Relaxed structures from a DFT study of an adatom of Ni on free-standing monolayer phosphorene

They can include metastable forms and reference structures, such as a clean host or a free molecule. Learned potentials proposed many of the starting structures, and made any amorphous part.

A slab (NiP256, charge +1, net moment 1 μB), relaxed in r2SCAN+rVV10:
257
Lattice="26.3023 0 0 0 36.6953 0 0 0 18" pbc="T T F"
P 0 36.302 7.412
P 1.666 34.835 7.458
P 24.637 34.835 7.458
P 3.32 36.298 7.541
P 22.983 36.298 7.541
P 0 31.585 7.561
P 4.959 34.816 7.572
P 8.238 34.812 7.633
P 18.064 34.812 7.633
P 21.344 34.816 7.571
P 6.602 36.291 7.606
P 9.877 36.286 7.645
P 16.425 36.286 7.644
P 19.7 36.291 7.605
P 1.642 2.71 7.692
P 4.934 2.722 7.674
P 8.221 2.724 7.676
P 11.508 2.723 7.682
P 14.794 2.722 7.682
P 18.081 2.724 7.676
P 21.369 2.722 7.674
P 24.661 2.71 7.692
P 0 4.175 7.725
P 3.282 4.181 7.725
P 6.576 4.194 7.71
P 9.865 4.195 7.707
P 13.151 4.194 7.707
P 16.437 4.195 7.707
P 19.726 4.194 7.71
P 23.021 4.181 7.724
P 1.676 30.17 7.685
P 4.93 30.228 7.725
P 8.22 30.215 7.719
P 11.508 30.213 7.72
P 14.795 30.213 7.72
P 18.083 30.215 7.718
P 21.373 30.228 7.725
P 24.627 30.17 7.685
P 3.277 31.689 7.683
P 6.579 31.69 7.688
P 9.865 31.685 7.692
P 13.151 31.685 7.696
P 16.438 31.685 7.692
P 19.723 31.69 7.687
P 23.025 31.689 7.682
P 11.514 34.811 7.657
P 14.789 34.81 7.657
P 13.151 36.285 7.656
P 1.644 7.292 7.783
P 4.93 7.293 7.775
P 8.219 7.297 7.767
P 11.507 7.301 7.763
P 14.795 7.3 7.763
P 18.083 7.297 7.767
P 21.372 7.293 7.775
P 24.658 7.292 7.783
P 0 8.758 7.79
P 3.286 8.761 7.789
P 6.573 8.764 7.786
P 9.862 8.769 7.783
P 13.151 8.771 7.782
P 16.44 8.769 7.783
P 19.729 8.764 7.785
P 23.016 8.761 7.789
P 1.645 11.882 7.812
P 4.933 11.881 7.812
P 8.22 11.88 7.812
P 11.507 11.88 7.813
P 14.795 11.88 7.813
P 18.082 11.88 7.812
P 21.369 11.881 7.812
P 24.658 11.882 7.812
P 0 13.349 7.818
P 3.289 13.35 7.818
P 23.013 13.349 7.818
P 6.577 13.35 7.819
P 9.864 13.35 7.821
P 13.151 13.35 7.821
P 16.438 13.35 7.82
P 19.725 13.35 7.819
P 1.645 16.467 7.826
P 4.934 16.466 7.827
P 8.222 16.466 7.829
P 11.508 16.465 7.83
P 14.794 16.465 7.83
P 18.081 16.465 7.829
P 21.368 16.466 7.827
P 24.657 16.467 7.826
P 0 17.934 7.826
P 3.29 17.934 7.827
P 6.578 17.935 7.828
P 9.865 17.936 7.83
P 13.151 17.936 7.831
P 16.437 17.936 7.83
P 19.724 17.935 7.828
P 23.013 17.934 7.827
P 1.646 21.051 7.812
P 4.935 21.051 7.816
P 8.223 21.051 7.82
P 11.508 21.053 7.822
P 14.794 21.053 7.822
P 18.08 21.051 7.82
P 21.367 21.051 7.816
P 24.657 21.051 7.812
P 0 22.517 7.807
P 3.29 22.519 7.809
P 6.579 22.521 7.812
P 9.865 22.523 7.814
P 13.151 22.523 7.815
P 16.438 22.523 7.814
P 19.724 22.52 7.812
P 23.012 22.518 7.809
P 1.648 25.636 7.779
P 4.937 25.634 7.786
P 8.22 25.639 7.789
P 11.507 25.637 7.789
P 14.795 25.637 7.789
P 18.083 25.638 7.788
P 21.366 25.634 7.786
P 24.655 25.636 7.779
P 0 27.098 7.771
P 3.294 27.101 7.775
P 6.576 27.108 7.773
P 9.864 27.108 7.773
P 13.151 27.107 7.772
P 16.439 27.107 7.773
P 19.727 27.108 7.773
P 23.008 27.101 7.775
P 0 0.321 9.549
P 0 32.504 9.633
P 1.565 34.038 9.56
P 24.738 34.038 9.56
P 3.307 0.341 9.664
P 22.996 0.341 9.663
P 6.583 0.384 9.712
P 9.866 0.4 9.742
P 16.436 0.4 9.741
P 19.719 0.384 9.711
P 4.926 1.836 9.739
P 21.377 1.836 9.739
P 4.937 34.05 9.684
P 8.222 34.019 9.737
P 18.08 34.019 9.737
P 21.365 34.05 9.684
P 13.151 0.404 9.751
P 1.647 1.784 9.752
P 24.656 1.784 9.752
P 8.217 1.864 9.752
P 11.507 1.873 9.762
P 14.796 1.873 9.763
P 18.085 1.864 9.751
P 0 4.966 9.828
P 3.29 4.968 9.83
P 6.578 4.969 9.82
P 9.865 4.974 9.815
P 13.151 4.976 9.814
P 16.437 4.974 9.815
P 19.724 4.969 9.819
P 23.013 4.968 9.829
P 8.22 6.443 9.846
P 11.508 6.447 9.842
P 14.795 6.447 9.842
P 18.082 6.443 9.846
P 0 27.956 9.848
P 1.644 29.421 9.804
P 4.93 29.434 9.829
P 8.219 29.433 9.825
P 11.508 29.43 9.827
P 14.795 29.43 9.827
P 18.083 29.433 9.825
P 21.372 29.434 9.828
P 24.658 29.421 9.804
P 9.859 32.541 9.77
P 13.151 32.535 9.775
P 16.443 32.541 9.769
P 3.27 32.613 9.751
P 6.565 32.562 9.757
P 19.737 32.563 9.756
P 23.032 32.613 9.751
P 11.508 34.007 9.756
P 14.795 34.006 9.756
P 1.644 6.436 9.861
P 4.934 6.439 9.853
P 21.369 6.439 9.853
P 24.659 6.436 9.86
P 0 9.574 9.885
P 3.288 9.573 9.886
P 6.575 9.57 9.884
P 9.863 9.57 9.883
P 13.151 9.569 9.883
P 16.439 9.569 9.883
P 19.727 9.57 9.884
P 23.014 9.573 9.885
P 1.644 11.042 9.896
P 4.933 11.042 9.897
P 8.219 11.041 9.897
P 11.507 11.041 9.897
P 14.795 11.041 9.897
P 18.083 11.04 9.896
P 21.37 11.042 9.896
P 24.658 11.042 9.896
P 0 14.169 9.91
P 3.289 14.168 9.911
P 6.577 14.167 9.913
P 9.864 14.166 9.914
P 13.151 14.166 9.915
P 16.439 14.166 9.914
P 19.726 14.167 9.913
P 23.014 14.168 9.911
P 1.644 15.637 9.915
P 4.933 15.637 9.916
P 8.22 15.637 9.918
P 11.508 15.637 9.919
P 14.795 15.637 9.919
P 18.082 15.637 9.918
P 21.369 15.637 9.916
P 24.658 15.637 9.915
P 0 18.766 9.914
P 3.289 18.765 9.915
P 6.577 18.764 9.917
P 9.864 18.764 9.919
P 13.151 18.764 9.92
P 16.438 18.764 9.919
P 19.725 18.764 9.917
P 23.014 18.765 9.915
P 1.645 20.234 9.906
P 4.933 20.234 9.91
P 8.221 20.235 9.914
P 11.508 20.235 9.916
P 14.795 20.235 9.916
P 18.082 20.235 9.913
P 21.369 20.234 9.91
P 24.658 20.234 9.906
P 0 23.359 9.891
P 3.289 23.358 9.894
P 6.578 23.357 9.898
P 9.864 23.361 9.899
P 13.151 23.362 9.9
P 16.439 23.361 9.899
P 19.724 23.357 9.898
P 23.014 23.358 9.893
P 1.644 24.826 9.877
P 4.934 24.827 9.884
P 8.219 24.831 9.887
P 11.507 24.833 9.887
P 14.795 24.833 9.887
P 18.083 24.831 9.887
P 21.369 24.827 9.884
P 24.658 24.826 9.877
P 3.291 27.957 9.853
P 6.575 27.963 9.852
P 9.863 27.96 9.852
P 13.151 27.958 9.852
P 16.44 27.96 9.852
P 19.727 27.963 9.852
P 23.011 27.957 9.853
Ni 0 35.151 10.588

A slab (NiP144), relaxed in rev-vdW-DF2:
145
Lattice="19.8523 0 0 0 27.2467 0 0 0 18" pbc="T T F"
P 0 22.196 7.391
P 0 26.883 7.408
P 1.703 20.758 7.516
P 18.15 20.757 7.516
P 1.654 25.379 7.475
P 4.966 25.37 7.54
P 14.886 25.37 7.54
P 18.198 25.379 7.475
P 3.312 26.865 7.535
P 16.541 26.864 7.535
P 1.661 2.667 7.591
P 4.962 2.671 7.579
P 8.272 2.669 7.583
P 11.58 2.669 7.583
P 14.891 2.671 7.579
P 18.192 2.667 7.591
P 0 4.154 7.593
P 3.312 4.168 7.588
P 6.617 4.162 7.597
P 9.926 4.163 7.596
P 13.235 4.162 7.597
P 16.54 4.168 7.588
P 1.654 7.201 7.618
P 4.965 7.202 7.618
P 8.271 7.201 7.617
P 11.581 7.201 7.617
P 14.888 7.202 7.617
P 18.198 7.201 7.618
P 0 8.695 7.617
P 3.309 8.694 7.618
P 6.618 8.696 7.62
P 9.926 8.693 7.622
P 13.234 8.696 7.62
P 16.543 8.694 7.618
P 1.655 11.736 7.617
P 4.965 11.736 7.619
P 8.274 11.736 7.62
P 11.579 11.736 7.62
P 14.888 11.736 7.619
P 18.197 11.736 7.617
P 0 13.228 7.607
P 3.31 13.229 7.609
P 6.62 13.229 7.615
P 9.926 13.23 7.615
P 13.233 13.229 7.615
P 16.542 13.229 7.609
P 1.66 16.268 7.587
P 4.972 16.269 7.598
P 8.273 16.281 7.604
P 11.579 16.282 7.604
P 14.88 16.269 7.598
P 18.193 16.268 7.587
P 0 17.759 7.568
P 3.318 17.759 7.578
P 6.617 17.773 7.593
P 9.926 17.775 7.599
P 13.235 17.773 7.593
P 16.534 17.759 7.579
P 4.962 20.839 7.581
P 8.271 20.832 7.587
P 11.581 20.832 7.587
P 14.891 20.839 7.581
P 3.297 22.323 7.574
P 6.619 22.327 7.584
P 9.926 22.324 7.583
P 13.233 22.327 7.584
P 16.556 22.323 7.574
P 8.273 25.367 7.566
P 11.58 25.367 7.566
P 6.622 26.865 7.556
P 9.926 26.861 7.568
P 13.231 26.865 7.556
P 0 22.969 9.508
P 0 0.359 9.567
P 1.519 24.57 9.599
P 18.334 24.57 9.599
P 3.308 0.359 9.673
P 6.615 0.382 9.686
P 9.926 0.385 9.696
P 13.237 0.382 9.685
P 16.545 0.359 9.672
P 1.656 1.854 9.701
P 4.953 1.865 9.695
P 8.269 1.876 9.701
P 11.583 1.876 9.701
P 14.9 1.865 9.695
P 18.196 1.854 9.701
P 0 4.918 9.721
P 3.31 4.921 9.721
P 6.617 4.92 9.729
P 9.926 4.922 9.728
P 13.236 4.92 9.729
P 16.543 4.921 9.721
P 1.654 6.413 9.739
P 4.963 6.416 9.739
P 8.271 6.415 9.739
P 11.581 6.415 9.739
P 14.889 6.416 9.739
P 18.199 6.413 9.739
P 0 9.471 9.742
P 3.308 9.47 9.744
P 6.618 9.47 9.746
P 9.926 9.467 9.748
P 13.235 9.47 9.746
P 16.544 9.47 9.743
P 1.655 10.965 9.744
P 4.963 10.964 9.745
P 8.273 10.963 9.747
P 11.579 10.963 9.747
P 14.89 10.964 9.745
P 18.198 10.965 9.744
P 0 14.017 9.727
P 3.308 14.017 9.73
P 6.62 14.013 9.738
P 9.926 14.017 9.737
P 13.233 14.013 9.738
P 16.544 14.017 9.73
P 1.654 15.511 9.719
P 4.966 15.507 9.728
P 8.271 15.51 9.732
P 11.581 15.51 9.732
P 14.887 15.507 9.728
P 18.199 15.511 9.719
P 0 18.551 9.685
P 3.309 18.553 9.698
P 6.614 18.565 9.713
P 9.926 18.564 9.72
P 13.238 18.565 9.713
P 16.543 18.553 9.698
P 1.653 20.045 9.664
P 18.2 20.045 9.664
P 4.956 20.055 9.703
P 8.27 20.057 9.712
P 11.583 20.057 9.712
P 14.896 20.055 9.704
P 3.281 23.142 9.698
P 6.605 23.115 9.703
P 9.926 23.11 9.704
P 13.248 23.115 9.703
P 16.572 23.142 9.698
P 4.951 24.615 9.671
P 8.268 24.603 9.696
P 11.584 24.603 9.696
P 14.901 24.615 9.672
Ni 0 25.77 10.609

A slab (NiP256), relaxed in r2SCAN+rVV10:
257
Lattice="26.3023 0 0 0 36.6953 0 0 0 18" pbc="T T F"
P 0 36.305 7.421
P 0 31.565 7.472
P 1.647 34.824 7.484
P 24.655 34.824 7.485
P 1.646 2.717 7.643
P 4.93 2.726 7.627
P 8.219 2.726 7.634
P 11.508 2.725 7.641
P 14.795 2.725 7.639
P 18.083 2.726 7.632
P 21.373 2.726 7.628
P 24.656 2.717 7.644
P 1.689 30.15 7.609
P 24.613 30.151 7.61
P 3.274 31.691 7.64
P 23.028 31.692 7.641
P 4.941 34.815 7.563
P 8.226 34.812 7.605
P 11.51 34.81 7.621
P 14.792 34.811 7.618
P 18.077 34.812 7.603
P 21.362 34.815 7.564
P 3.296 36.287 7.551
P 6.586 36.289 7.582
P 9.869 36.283 7.608
P 13.151 36.283 7.617
P 16.434 36.284 7.609
P 19.717 36.288 7.583
P 23.007 36.287 7.553
P 0 4.182 7.669
P 3.286 4.195 7.663
P 6.575 4.197 7.662
P 9.864 4.197 7.665
P 13.151 4.196 7.667
P 16.438 4.198 7.664
P 19.728 4.196 7.664
P 23.016 4.195 7.665
P 1.643 7.31 7.743
P 4.931 7.311 7.738
P 8.218 7.313 7.735
P 11.507 7.314 7.735
P 14.795 7.314 7.734
P 18.084 7.313 7.735
P 21.372 7.311 7.738
P 24.659 7.31 7.743
P 0 27.075 7.718
P 3.295 27.078 7.73
P 6.575 27.09 7.741
P 16.439 27.093 7.75
P 19.728 27.09 7.741
P 23.007 27.079 7.73
P 4.928 30.229 7.676
P 8.217 30.216 7.681
P 11.507 30.212 7.688
P 14.796 30.213 7.687
P 18.085 30.217 7.681
P 21.375 30.23 7.677
P 6.577 31.691 7.651
P 9.864 31.683 7.657
P 13.151 31.682 7.661
P 16.439 31.684 7.657
P 19.725 31.691 7.653
P 0 8.78 7.772
P 3.287 8.78 7.771
P 6.574 8.783 7.768
P 9.862 8.783 7.767
P 13.151 8.784 7.766
P 16.44 8.783 7.766
P 19.728 8.782 7.768
P 23.016 8.78 7.771
P 1.644 11.892 7.829
P 4.932 11.892 7.827
P 8.219 11.893 7.826
P 11.507 11.893 7.825
P 14.795 11.893 7.825
P 18.083 11.893 7.825
P 21.371 11.892 7.827
P 24.659 11.892 7.829
P 0 13.361 7.848
P 3.288 13.361 7.847
P 6.575 13.362 7.847
P 9.863 13.362 7.846
P 13.151 13.362 7.846
P 16.439 13.362 7.846
P 19.727 13.362 7.846
P 23.015 13.361 7.847
P 1.645 21.038 7.847
P 4.933 21.039 7.849
P 21.369 21.039 7.849
P 24.658 21.038 7.847
P 0 22.506 7.825
P 3.289 22.507 7.827
P 6.577 22.508 7.831
P 9.864 22.511 7.833
P 13.151 22.512 7.834
P 16.439 22.511 7.833
P 19.725 22.508 7.831
P 23.014 22.507 7.827
P 1.649 25.61 7.761
P 4.939 25.611 7.771
P 8.221 25.623 7.778
P 11.508 25.625 7.78
P 14.795 25.625 7.78
P 18.082 25.623 7.778
P 21.363 25.611 7.772
P 24.653 25.61 7.761
P 9.864 27.093 7.75
P 13.151 27.094 7.751
P 1.644 16.466 7.871
P 4.932 16.466 7.871
P 8.22 16.467 7.871
P 11.508 16.467 7.87
P 14.795 16.467 7.87
P 18.083 16.467 7.87
P 21.37 16.466 7.871
P 24.658 16.466 7.871
P 0 17.935 7.87
P 3.288 17.935 7.87
P 6.576 17.936 7.871
P 9.864 17.936 7.872
P 13.151 17.936 7.871
P 16.439 17.936 7.871
P 19.727 17.936 7.871
P 23.015 17.935 7.87
P 8.221 21.04 7.851
P 11.508 21.043 7.853
P 14.795 21.043 7.852
P 18.081 21.04 7.851
P 0 32.425 9.538
P 0 0.337 9.563
P 1.508 34.007 9.587
P 24.794 34.007 9.588
P 3.289 0.367 9.66
P 6.573 0.397 9.68
P 9.861 0.405 9.701
P 13.152 0.408 9.71
P 16.441 0.405 9.702
P 19.729 0.396 9.681
P 23.013 0.367 9.662
P 1.639 1.824 9.705
P 24.663 1.824 9.706
P 4.919 1.852 9.697
P 8.213 1.869 9.71
P 11.505 1.875 9.721
P 14.798 1.875 9.718
P 18.089 1.869 9.709
P 21.383 1.852 9.699
P 1.641 29.422 9.735
P 24.661 29.422 9.736
P 9.855 32.542 9.733
P 13.152 32.538 9.738
P 16.447 32.543 9.733
P 3.253 32.594 9.713
P 6.558 32.555 9.723
P 19.744 32.555 9.725
P 23.049 32.594 9.714
P 4.92 34.032 9.666
P 8.213 34.014 9.706
P 11.505 34.007 9.719
P 14.797 34.008 9.716
P 18.089 34.015 9.704
P 21.383 34.032 9.668
P 0 4.966 9.774
P 3.288 4.969 9.773
P 6.575 4.971 9.772
P 9.863 4.975 9.773
P 13.151 4.977 9.775
P 16.439 4.975 9.773
P 19.727 4.972 9.773
P 23.014 4.969 9.774
P 1.643 6.437 9.812
P 4.931 6.44 9.809
P 8.218 6.443 9.806
P 11.507 6.446 9.807
P 14.796 6.446 9.806
P 18.084 6.443 9.806
P 21.371 6.441 9.809
P 24.66 6.437 9.813
P 0 27.952 9.784
P 3.286 27.955 9.799
P 6.569 27.964 9.811
P 9.86 27.962 9.822
P 13.151 27.96 9.824
P 16.442 27.961 9.822
P 19.733 27.964 9.812
P 23.016 27.955 9.799
P 4.924 29.432 9.777
P 8.215 29.431 9.787
P 11.506 29.43 9.794
P 14.796 29.43 9.793
P 18.087 29.431 9.786
P 21.378 29.432 9.778
P 0 9.564 9.878
P 3.288 9.564 9.877
P 6.576 9.564 9.875
P 9.863 9.564 9.874
P 13.151 9.564 9.873
P 16.439 9.564 9.873
P 19.726 9.564 9.875
P 23.014 9.564 9.877
P 1.644 11.035 9.906
P 4.932 11.035 9.904
P 8.22 11.035 9.902
P 11.507 11.035 9.901
P 14.795 11.035 9.901
P 18.083 11.035 9.902
P 21.37 11.035 9.903
P 24.658 11.035 9.906
P 0 14.164 9.947
P 3.288 14.164 9.946
P 6.576 14.163 9.946
P 9.864 14.163 9.946
P 13.151 14.163 9.946
P 16.439 14.163 9.945
P 19.727 14.163 9.946
P 23.014 14.164 9.946
P 1.644 20.238 9.947
P 4.932 20.237 9.948
P 8.22 20.237 9.949
P 18.082 20.237 9.949
P 21.371 20.237 9.948
P 24.659 20.238 9.947
P 0 23.365 9.901
P 3.287 23.366 9.903
P 6.577 23.363 9.909
P 9.863 23.368 9.91
P 13.151 23.367 9.911
P 16.439 23.367 9.91
P 19.725 23.363 9.909
P 23.015 23.366 9.903
P 1.643 24.836 9.871
P 4.933 24.833 9.879
P 8.218 24.837 9.884
P 11.507 24.838 9.886
P 14.795 24.838 9.885
P 18.084 24.837 9.884
P 21.369 24.834 9.879
P 24.659 24.836 9.871
P 1.644 15.635 9.958
P 4.932 15.635 9.958
P 8.22 15.634 9.958
P 11.508 15.634 9.957
P 14.795 15.634 9.957
P 18.083 15.634 9.957
P 21.37 15.635 9.958
P 24.658 15.635 9.958
P 0 18.766 9.957
P 3.288 18.766 9.958
P 6.576 18.766 9.959
P 9.864 18.765 9.96
P 13.151 18.766 9.96
P 16.439 18.765 9.959
P 19.727 18.766 9.958
P 23.015 18.766 9.958
P 11.507 20.237 9.951
P 14.795 20.237 9.95
Ni 0.001 35.201 10.579

A slab (NiP144, charge -1, net moment 1 μB), relaxed in rev-vdW-DF2:
145
Lattice="19.8523 0 0 0 27.2467 0 0 0 18" pbc="T T F"
P 18.139 25.347 7.449
P 1.706 20.758 7.532
P 18.147 20.759 7.532
P 0.001 22.2 7.453
P 1.713 25.348 7.453
P 1.653 11.727 7.608
P 4.963 11.73 7.612
P 8.274 11.729 7.617
P 11.578 11.729 7.616
P 14.89 11.73 7.612
P 18.199 11.727 7.608
P 0 13.221 7.598
P 3.307 13.221 7.6
P 6.619 13.222 7.603
P 9.926 13.225 7.605
P 13.234 13.222 7.602
P 16.546 13.221 7.599
P 1.66 16.268 7.567
P 4.971 16.267 7.58
P 8.278 16.27 7.587
P 11.574 16.27 7.587
P 14.882 16.267 7.58
P 18.193 16.268 7.567
P 0 17.758 7.566
P 3.318 17.76 7.577
P 6.624 17.763 7.585
P 9.926 17.77 7.588
P 13.229 17.763 7.585
P 16.535 17.76 7.577
P 4.982 20.822 7.591
P 8.275 20.844 7.617
P 11.578 20.844 7.616
P 14.871 20.822 7.591
P 3.318 22.307 7.634
P 6.618 22.333 7.633
P 9.926 22.338 7.641
P 13.234 22.333 7.632
P 16.534 22.307 7.634
P 9.926 4.142 7.747
P 13.242 4.142 7.749
P 3.307 4.166 7.748
P 16.545 4.166 7.747
P 1.654 7.188 7.69
P 4.968 7.199 7.672
P 8.27 7.193 7.683
P 11.582 7.193 7.683
P 14.884 7.2 7.672
P 18.198 7.188 7.69
P 0 8.679 7.67
P 3.306 8.684 7.663
P 6.623 8.694 7.658
P 9.926 8.683 7.663
P 13.23 8.694 7.657
P 16.547 8.684 7.663
P 4.926 25.445 7.704
P 8.27 25.395 7.697
P 11.582 25.395 7.696
P 14.926 25.445 7.703
P 3.263 26.93 7.733
P 6.615 26.89 7.744
P 9.926 26.89 7.733
P 13.237 26.89 7.743
P 16.589 26.93 7.731
P 1.628 2.686 7.784
P 4.949 2.658 7.759
P 8.268 2.653 7.762
P 11.584 2.654 7.762
P 14.904 2.658 7.757
P 18.224 2.686 7.785
P 6.61 4.141 7.75
P 0 4.198 7.753
P -0.001 26.702 7.919
P 0 22.992 9.545
P 1.585 24.537 9.545
P 18.267 24.536 9.542
P 0 14.016 9.722
P 3.307 14.015 9.723
P 6.617 14.01 9.726
P 9.926 14.01 9.728
P 13.235 14.01 9.725
P 16.545 14.015 9.722
P 1.654 15.508 9.702
P 4.964 15.503 9.712
P 8.272 15.502 9.718
P 11.581 15.502 9.718
P 14.888 15.503 9.711
P 18.198 15.508 9.702
P 0 18.534 9.691
P 3.313 18.537 9.703
P 6.618 18.536 9.715
P 9.926 18.542 9.717
P 13.235 18.536 9.714
P 16.539 18.537 9.703
P 1.654 20.027 9.671
P 4.967 20.031 9.711
P 8.269 20.031 9.73
P 11.584 20.031 9.73
P 14.886 20.032 9.711
P 18.199 20.027 9.671
P 1.666 6.467 9.844
P 4.966 6.467 9.814
P 8.271 6.451 9.824
P 11.582 6.451 9.823
P 14.886 6.468 9.813
P 18.187 6.467 9.843
P 0 9.493 9.789
P 3.309 9.492 9.782
P 6.617 9.493 9.776
P 9.926 9.491 9.778
P 13.236 9.493 9.776
P 16.543 9.492 9.782
P 1.655 10.983 9.751
P 4.962 10.985 9.751
P 8.272 10.984 9.754
P 11.58 10.984 9.754
P 14.891 10.985 9.751
P 18.198 10.983 9.751
P 3.305 23.042 9.775
P 16.547 23.042 9.774
P 6.6 23.092 9.77
P 9.926 23.078 9.779
P 13.253 23.092 9.77
P 4.933 24.568 9.794
P 8.267 24.57 9.802
P 11.586 24.57 9.801
P 14.92 24.569 9.793
P 3.215 0.422 9.907
P 6.608 0.381 9.878
P 9.926 0.385 9.873
P 13.245 0.381 9.876
P 16.638 0.422 9.906
P 4.939 1.856 9.881
P 8.266 1.878 9.889
P 11.587 1.878 9.888
P 14.914 1.856 9.88
P 0 4.984 9.884
P 3.319 4.973 9.871
P 6.611 4.964 9.859
P 9.926 4.96 9.856
P 13.242 4.964 9.858
P 16.533 4.973 9.87
P 1.743 2.119 9.981
P 18.109 2.12 9.981
Ni 19.848 26.098 10.075
P 0 0.895 10.551
